Relaxed point defects in HfWCu6Te8 (F-43m)

Each is one defect in a periodic cell, named by the atoms that it adds and removes. Nearby atoms may have rearranged, and its site needn't be the most stable one. Unless it was free, the lattice is the bulk crystal's, which may come from another functional.

One Cu vacancy (Cu23Hf4Te32W4, charge -1), relaxed in r2SCAN:
63
Lattice="0 11.9306 0 -11.9306 0 0 0 0 11.9306" pbc="T T T"
Cu -0.002 2.985 0.013
Hf -5.963 5.963 -0.001
Cu -5.952 8.984 0.005
Te -7.462 10.511 1.42
Te -4.429 1.504 1.5
Te -1.497 4.475 1.486
Te -10.448 7.46 1.479
Te -10.387 1.595 1.586
Te -7.54 4.387 1.57
Te -4.391 7.537 1.571
Te -1.555 10.355 1.57
Cu -5.952 11.929 2.946
Cu 0.001 0.022 2.98
Cu -11.929 5.961 2.966
Cu -5.965 5.966 2.987
Te -7.533 1.566 4.385
Te -10.353 4.39 4.388
Te -1.568 7.536 4.39
Te -4.392 10.359 4.389
Te -1.498 1.491 4.472
Te -4.476 4.473 4.47
Te -7.457 7.46 4.466
Te -10.446 10.447 4.466
Cu -8.959 -0.001 5.962
Cu -2.975 0 5.964
W -0.012 -0.001 5.964
Cu -11.928 2.969 5.961
Cu -5.964 2.988 5.963
Hf -11.925 5.964 5.963
Cu -8.937 5.966 5.963
W -5.969 5.965 5.963
Cu -2.992 5.968 5.963
Cu -5.965 8.941 5.961
Cu 0.001 8.961 5.966
Hf -5.963 11.928 5.964
Te -10.444 1.482 7.46
Te -4.397 1.57 7.539
Te -1.571 4.393 7.537
Te -7.453 4.473 7.456
Te -10.353 7.539 7.538
Te -4.479 7.457 7.457
Te -7.538 10.359 7.543
Te -1.497 10.442 7.453
Cu -5.964 5.964 8.941
Cu -0.001 11.913 8.942
Cu -5.96 0.003 8.983
Cu -11.927 5.968 8.958
Te -10.386 10.342 10.332
Te -1.557 1.571 10.354
Te -4.396 4.387 10.357
Te -10.444 4.468 10.445
Te -7.531 7.543 10.362
Te -1.501 7.453 10.435
Te -4.431 10.426 10.423
Te -7.475 1.417 10.507
Hf -11.878 -0.001 11.926
Cu -2.958 0 11.927
Cu -5.963 2.941 11.926
Cu -8.959 5.967 11.928
Cu -2.976 5.963 11.928
W -0.013 5.963 11.927
Cu 0 8.944 11.9
W -5.914 11.929 11.929

One Cu vacancy (Cu23Hf4Te32W4, charge +1), relaxed in r2SCAN:
63
Lattice="0 11.9306 0 -11.9306 0 0 0 0 11.9306" pbc="T T T"
Cu -11.928 3.025 0.001
Hf -5.961 5.963 0.007
Cu -2.976 5.974 -0.001
Cu -5.938 8.995 0.004
W -5.915 11.928 -0.001
Te -7.46 10.507 1.425
Te -4.422 1.498 1.502
Te -1.504 4.49 1.499
Te -10.443 7.438 1.494
Te -10.462 1.631 1.632
Te -7.535 4.373 1.572
Te -4.393 7.53 1.586
Te -1.539 10.357 1.569
Cu -5.94 11.928 2.937
Cu -11.921 0.011 3.004
Cu -11.928 5.963 2.975
Cu -5.97 5.966 2.992
Te -7.542 1.561 4.382
Te -10.352 4.388 4.392
Te -1.573 7.537 4.39
Te -4.394 10.347 4.396
Te -1.501 1.5 4.485
Te -4.478 4.474 4.471
Te -7.466 7.462 4.467
Te -10.445 10.435 4.485
Cu -8.94 0.001 5.964
W -0.017 0.001 5.968
Cu -11.928 2.98 5.958
Cu -5.965 3 5.964
Hf -11.927 5.963 5.964
Cu -8.94 5.969 5.961
W -5.976 5.968 5.961
Cu -2.987 5.966 5.963
Cu -5.968 8.939 5.963
Cu -11.929 8.955 5.966
Hf -5.963 11.922 5.964
Cu -2.977 11.929 5.955
Te -1.51 10.43 7.439
Te -10.445 1.497 7.452
Te -4.397 1.582 7.534
Te -1.576 4.388 7.539
Te -7.465 4.474 7.454
Te -10.352 7.537 7.54
Te -4.476 7.458 7.455
Te -7.539 10.356 7.556
Cu -11.928 5.97 8.945
Cu -5.965 5.966 8.927
Cu 0.001 11.924 8.9
Cu -5.94 0.007 8.97
Te -4.399 4.395 10.344
Te -10.458 10.293 10.293
Te -1.548 1.561 10.361
Te -10.444 4.478 10.426
Te -1.497 7.441 10.423
Te -7.537 7.543 10.363
Te -4.424 10.429 10.423
Te -7.457 1.42 10.505
Cu -2.937 0.001 11.926
Cu -5.936 2.957 11.924
Cu -8.937 5.964 11.926
W -0.014 5.96 11.925
Cu -11.918 8.921 11.916
Hf -11.87 11.926 11.929

One Cu vacancy (Cu23Hf4Te32W4, atomic moments summing to 0.7 μB), relaxed in r2SCAN:
63
Lattice="0 11.9306 0 -11.9306 0 0 0 0 11.9306" pbc="T T T"
Hf -5.963 5.964 0.002
Cu -5.94 8.987 0.006
W -5.917 11.927 0
Te -7.458 10.503 1.428
Te -4.43 1.506 1.502
Te -1.496 4.483 1.493
Te -10.441 7.448 1.492
Te -10.428 1.605 1.6
Te -7.54 4.382 1.574
Te -4.389 7.529 1.577
Te -1.549 10.359 1.568
Cu -5.941 11.927 2.943
Cu -11.923 0.01 2.995
Cu -11.928 5.963 2.973
Cu -5.967 5.965 2.99
Te -7.536 1.564 4.382
Te -10.352 4.39 4.39
Te -1.573 7.537 4.391
Te -4.388 10.352 4.394
Te -1.497 1.496 4.479
Te -4.477 4.472 4.471
Te -7.461 7.461 4.465
Te -10.441 10.437 4.476
Cu -8.948 0 5.962
Cu -2.973 -0.001 5.962
W -0.009 0 5.965
Cu -11.928 2.977 5.96
Cu -5.966 2.993 5.962
Hf -11.927 5.965 5.963
Cu -8.938 5.967 5.962
W -5.972 5.966 5.962
Cu -2.992 5.967 5.964
Cu -5.967 8.939 5.961
Cu -11.928 8.956 5.965
Hf -5.963 11.924 5.962
Te -1.497 10.436 7.446
Te -10.438 1.496 7.451
Te -4.4 1.574 7.536
Te -1.574 4.392 7.538
Te -7.46 4.472 7.454
Te -10.352 7.539 7.538
Te -4.479 7.459 7.456
Te -7.539 10.356 7.547
Cu -11.927 0 8.915
Cu -5.966 5.966 8.934
Cu -5.956 0.005 8.977
Cu -11.928 5.969 8.95
Te -10.427 10.33 10.32
Te -1.556 1.563 10.361
Te -4.401 4.39 10.351
Te -10.44 4.476 10.43
Te -1.495 7.447 10.431
Te -7.534 7.544 10.362
Te -4.432 10.425 10.419
Te -7.474 1.413 10.512
Cu -2.958 0 11.926
Cu -5.958 2.949 11.926
Cu -11.928 3.011 11.929
Cu -8.948 5.966 11.927
Cu -2.973 5.965 11.928
W -0.008 5.962 11.927
Cu -11.92 8.931 11.917
Hf -11.89 11.928 11.927

One Cu vacancy (Cu23Hf4Te32W4, charge +1), loosely relaxed in HSE06:
63
Lattice="0 11.9306 0 -11.9306 0 0 0 0 11.9306" pbc="T T T"
Cu -11.922 3.006 0.001
Cu -8.939 5.964 0.002
Hf -5.956 5.967 0.002
Cu -5.953 8.985 0.01
W -5.917 11.925 0
Cu -2.961 11.924 0.006
Te -7.484 10.542 1.388
Te -4.454 1.501 1.503
Te -1.474 4.503 1.485
Te -10.454 7.44 1.487
Te -10.435 1.617 1.628
Te -7.53 4.379 1.569
Te -4.388 7.523 1.582
Te -1.543 10.36 1.567
Cu -5.952 11.917 2.947
Cu -11.922 0.01 2.991
Cu -11.919 5.972 2.981
Cu -5.965 5.963 2.985
Te -7.544 1.556 4.388
Te -10.355 4.387 4.39
Te -1.571 7.536 4.389
Te -4.387 10.348 4.405
Te -1.476 1.5 4.491
Te -4.485 4.485 4.482
Te -7.445 7.448 4.479
Te -10.456 10.446 4.487
Cu -2.967 0.006 5.954
W -0.006 0.001 5.965
Cu -11.925 2.988 5.968
Cu -5.96 2.993 5.956
Hf -11.929 5.965 5.961
Cu -8.942 5.97 5.956
W -5.968 5.968 5.96
Cu -2.981 5.965 5.963
Cu -11.92 8.948 5.957
Cu -5.966 8.944 5.965
Cu -8.939 11.928 5.965
Hf -5.957 11.924 5.961
Te -10.457 1.484 7.444
Te -7.438 4.496 7.434
Te -4.483 7.446 7.442
Te -1.48 10.444 7.425
Te -4.398 1.577 7.53
Te -1.581 4.388 7.541
Te -10.356 7.532 7.54
Te -7.533 10.362 7.552
Cu -11.926 5.96 8.94
Cu -5.959 5.975 8.935
Cu -11.923 11.926 8.919
Cu -5.959 0.021 8.967
Te -4.399 4.4 10.348
Te -10.434 10.302 10.306
Te -1.557 1.543 10.378
Te -10.458 4.485 10.44
Te -1.471 7.436 10.426
Te -7.544 7.534 10.368
Te -4.453 10.429 10.422
Te -7.504 1.375 10.546
Cu -5.959 2.961 11.907
Cu -2.966 5.976 11.923
W -0.004 5.963 11.925
Cu -11.918 8.937 11.918
Hf -11.888 11.925 11.927

One Cu vacancy (Cu23Hf4Te32W4, atomic moments summing to 0.7 μB), relaxed in HSE06:
63
Lattice="0 11.9306 0 -11.9306 0 0 0 0 11.9306" pbc="T T T"
Cu -5.96 8.974 0.008
W -5.923 11.926 0
Cu -2.977 11.928 0
Te -7.483 10.529 1.401
Te -4.459 1.499 1.499
Te -1.476 4.493 1.482
Te -10.449 7.442 1.483
Te -10.407 1.589 1.592
Te -7.531 4.387 1.563
Te -4.392 7.527 1.574
Te -1.556 10.363 1.568
Cu -11.924 0.004 2.988
Cu -11.925 5.967 2.979
Cu -5.965 5.963 2.984
Cu -5.959 11.919 2.955
Te -7.533 1.563 4.389
Te -10.353 4.392 4.39
Te -1.567 7.534 4.393
Te -4.39 10.354 4.397
Te -1.476 1.487 4.486
Te -4.482 4.483 4.48
Te -7.443 7.45 4.477
Te -10.449 10.448 4.483
Cu -8.945 0.001 5.963
Hf -5.958 -0.001 5.961
Cu -2.974 0.002 5.96
W 0 0 5.963
Cu -11.925 2.982 5.963
Cu -5.962 2.988 5.96
Hf -11.926 5.965 5.961
Cu -8.939 5.968 5.961
W -5.964 5.966 5.962
Cu -2.984 5.965 5.963
Cu -5.964 8.945 5.965
Cu -11.924 8.95 5.961
Te -10.449 1.484 7.445
Te -7.44 4.486 7.443
Te -4.482 7.448 7.445
Te -1.478 10.447 7.435
Te -4.396 1.575 7.531
Te -1.568 4.394 7.535
Te -10.354 7.536 7.536
Te -7.531 10.365 7.54
Cu -11.925 5.966 8.946
Cu -5.962 5.969 8.94
Cu -11.926 11.929 8.932
Cu -5.963 0.016 8.969
Te -4.395 4.399 10.35
Te -10.408 10.336 10.337
Te -1.561 1.557 10.367
Te -10.451 4.484 10.442
Te -1.474 7.442 10.44
Te -7.534 7.536 10.363
Te -4.458 10.43 10.426
Te -7.503 1.384 10.538
Cu -11.926 2.996 11.929
Cu -5.963 2.958 11.91
Cu -8.945 5.965 11.928
Hf -5.959 5.965 11.927
Cu -2.973 5.969 11.926
W 0 5.964 11.928
Cu -11.923 8.941 11.925
Hf -11.904 11.928 11.929

One Cu vacancy (Cu23Hf4Te32W4, charge -1), loosely relaxed in HSE06:
63
Lattice="0 11.9306 0 -11.9306 0 0 0 0 11.9306" pbc="T T T"
Cu -2.963 0 -0.001
Cu -11.928 2.98 0.017
Cu -8.95 5.962 0
Cu -5.962 8.981 0.012
Te -7.502 10.56 1.366
Te -4.445 1.502 1.5
Te -1.478 4.493 1.476
Te -10.451 7.454 1.467
Te -10.368 1.575 1.571
Te -7.534 4.379 1.563
Te -4.394 7.532 1.571
Te -1.556 10.358 1.571
Cu -5.962 11.913 2.946
Cu 0 0.021 2.976
Cu -11.925 5.972 2.974
Cu -5.966 5.959 2.981
Te -7.528 1.558 4.382
Te -10.362 4.392 4.391
Te -1.571 7.535 4.393
Te -4.392 10.357 4.394
Te -1.484 1.484 4.482
Te -4.485 4.483 4.482
Te -7.437 7.445 4.483
Te -10.454 10.463 4.474
Cu -8.95 0.001 5.965
Hf -5.96 0 5.962
Cu -2.976 0.001 5.96
W -0.007 0.001 5.963
Cu -5.965 2.983 5.958
Cu 0.001 2.975 5.967
Hf -11.927 5.964 5.962
Cu -8.945 5.967 5.96
W -5.964 5.965 5.963
Cu -2.984 5.963 5.965
Cu -5.965 8.947 5.969
Cu -11.925 8.955 5.958
Te -7.436 4.493 7.437
Te -4.483 7.446 7.445
Te -1.479 10.452 7.436
Te -10.455 1.47 7.452
Te -4.395 1.57 7.53
Te -1.577 4.386 7.541
Te -10.364 7.533 7.535
Te -7.534 10.366 7.547
Cu -5.965 5.972 8.946
Cu -11.929 11.911 8.948
Cu -5.966 0.017 8.98
Cu -0.001 5.96 8.952
Te -10.368 10.353 10.347
Te -1.55 1.566 10.361
Te -4.395 4.4 10.356
Te -1.483 7.445 10.443
Te -7.531 7.542 10.369
Te -4.444 10.43 10.425
Te -10.454 4.477 10.456
Te -7.514 1.364 10.561
Hf -11.877 0 11.927
Cu -5.965 2.946 11.911
Hf -5.96 5.965 11.928
Cu -2.976 5.969 11.927
W -0.006 5.966 11.927
Cu 0.001 8.952 11.908
W -5.902 11.929 11.929
